Relaxed structures from a DFT study of these cases:
- MoCl5 adsorbed on a full inhibitor layer of dichlorodimethylsilane (bound by SiMe2Cl2 → SiC2H6* + 2 Cl*; 2.0 per nm²) on bare W(110)
- the reaction MoCl5 → MoCl4* + Cl* at a full inhibitor layer of dichlorodimethylsilane (bound by SiMe2Cl2 → SiC2H6* + 2 Cl*; 2.0 per nm²) on bare W(110)
- MoCl5 adsorbed on a full inhibitor layer of dichlorodimethylsilane (bound by SiMe2Cl2 → SiC2H6* + 2 Cl*; 2.0 per nm²), less one molecule per cell, on bare W(110)
- the reaction MoCl5 → MoCl4* + Cl* at a full inhibitor layer of dichlorodimethylsilane (bound by SiMe2Cl2 → SiC2H6* + 2 Cl*; 2.0 per nm²), less one molecule per cell, on bare W(110)

They can include metastable forms and reference structures, such as a clean host or a free molecule. Learned potentials proposed many of the starting structures, and made any amorphous part.

A slab (C4Cl9H12MoSi2W84, net moment 0.5 μB), relaxed in r2SCAN+rVV10 with the first 42 atoms held:
112
Lattice="12.9382 0 0 -5.9863 11.47 0 0 0 25" pbc="T T F"
W 3.862 0.273 6
W 11.586 0.819 6
W 6.373 1.365 6
W 1.159 1.912 6
W 8.883 2.458 6
W 3.669 3.004 6
W -1.545 3.55 6
W 6.179 4.096 6
W 0.965 4.643 6
W 8.69 5.189 6
W 3.476 5.735 6
W -1.738 6.281 6
W 5.986 6.827 6
W 0.772 7.374 6
W 8.497 7.92 6
W 3.283 8.466 6
W -1.931 9.012 6
W 5.793 9.558 6
W 0.579 10.104 6
W -4.635 10.651 6
W 3.09 11.197 6
W 0 0 8.235
W 7.724 0.546 8.235
W 2.51 1.092 8.235
W 10.235 1.639 8.235
W 5.021 2.185 8.235
W -0.193 2.731 8.235
W 7.531 3.277 8.235
W 2.317 3.823 8.235
W 10.042 4.37 8.235
W 4.828 4.916 8.235
W -0.386 5.462 8.235
W 7.338 6.008 8.235
W 2.124 6.554 8.235
W -3.09 7.101 8.235
W 4.635 7.647 8.235
W -0.579 8.193 8.235
W 7.145 8.739 8.235
W 1.931 9.285 8.235
W -3.283 9.832 8.235
W 4.441 10.378 8.235
W -0.772 10.924 8.235
W 6.186 4.081 10.447
W 0.747 7.377 10.431
W 5.786 9.569 10.45
W 3.865 0.274 10.481
W 11.601 0.831 10.483
W 6.383 1.365 10.457
W 1.178 1.929 10.504
W 8.901 2.449 10.479
W 3.661 3.026 10.464
W -1.544 3.545 10.494
W 0.964 4.646 10.492
W 8.681 5.169 10.471
W 3.47 5.728 10.461
W -1.751 6.269 10.457
W 5.997 6.822 10.467
W 8.492 7.914 10.492
W 3.269 8.466 10.463
W -1.949 9.018 10.507
W 0.573 10.107 10.47
W -4.635 10.65 10.493
W 3.091 11.2 10.469
W 5.031 2.153 12.636
W -0.384 5.541 12.617
W 7.319 5.974 12.643
W -3.166 7.032 12.639
W 4.619 7.581 12.585
W -0.646 8.149 12.614
W 1.958 9.278 12.607
W 4.5 10.371 12.632
W -0.757 10.991 12.63
W 6.934 11.455 12.619
W 7.74 0.461 12.67
W 2.533 1.144 12.658
W 10.243 1.574 12.691
W -0.168 2.77 12.712
W 7.564 3.199 12.684
W 10.03 4.35 12.697
W 4.891 4.881 12.666
W 2.055 6.588 12.652
W 7.126 8.775 12.71
W -3.304 9.847 12.722
W 2.41 3.954 12.786
H 10.593 0.857 14.627
Cl 0.801 1.212 14.581
Cl -1.03 4.351 14.609
Cl -4.177 8.377 14.6
Cl 5.269 8.885 14.6
Cl -1.342 9.626 14.569
Si 6.476 1.91 14.733
Si 8.971 3.048 14.769
Mo 3.669 6.134 14.775
Cl 1.863 7.921 14.849
H 2.012 11.138 14.791
Cl 6.092 5.466 14.885
C 10.14 1.628 15.32
Cl 2.432 4.07 15.257
C 7.271 0.275 15.376
H 0.481 11.067 15.655
H 10.992 2.096 15.815
H 9.639 0.978 16.035
H 8.633 5.151 16.084
H 5.042 3.344 16.244
H 7.813 0.548 16.285
C 5.653 2.451 16.347
C 8.974 4.141 16.312
H 5.002 1.627 16.657
H 9.978 4.197 16.736
H 6.39 2.61 17.138
H 8.311 3.727 17.077
Cl 3.931 6.608 17.08
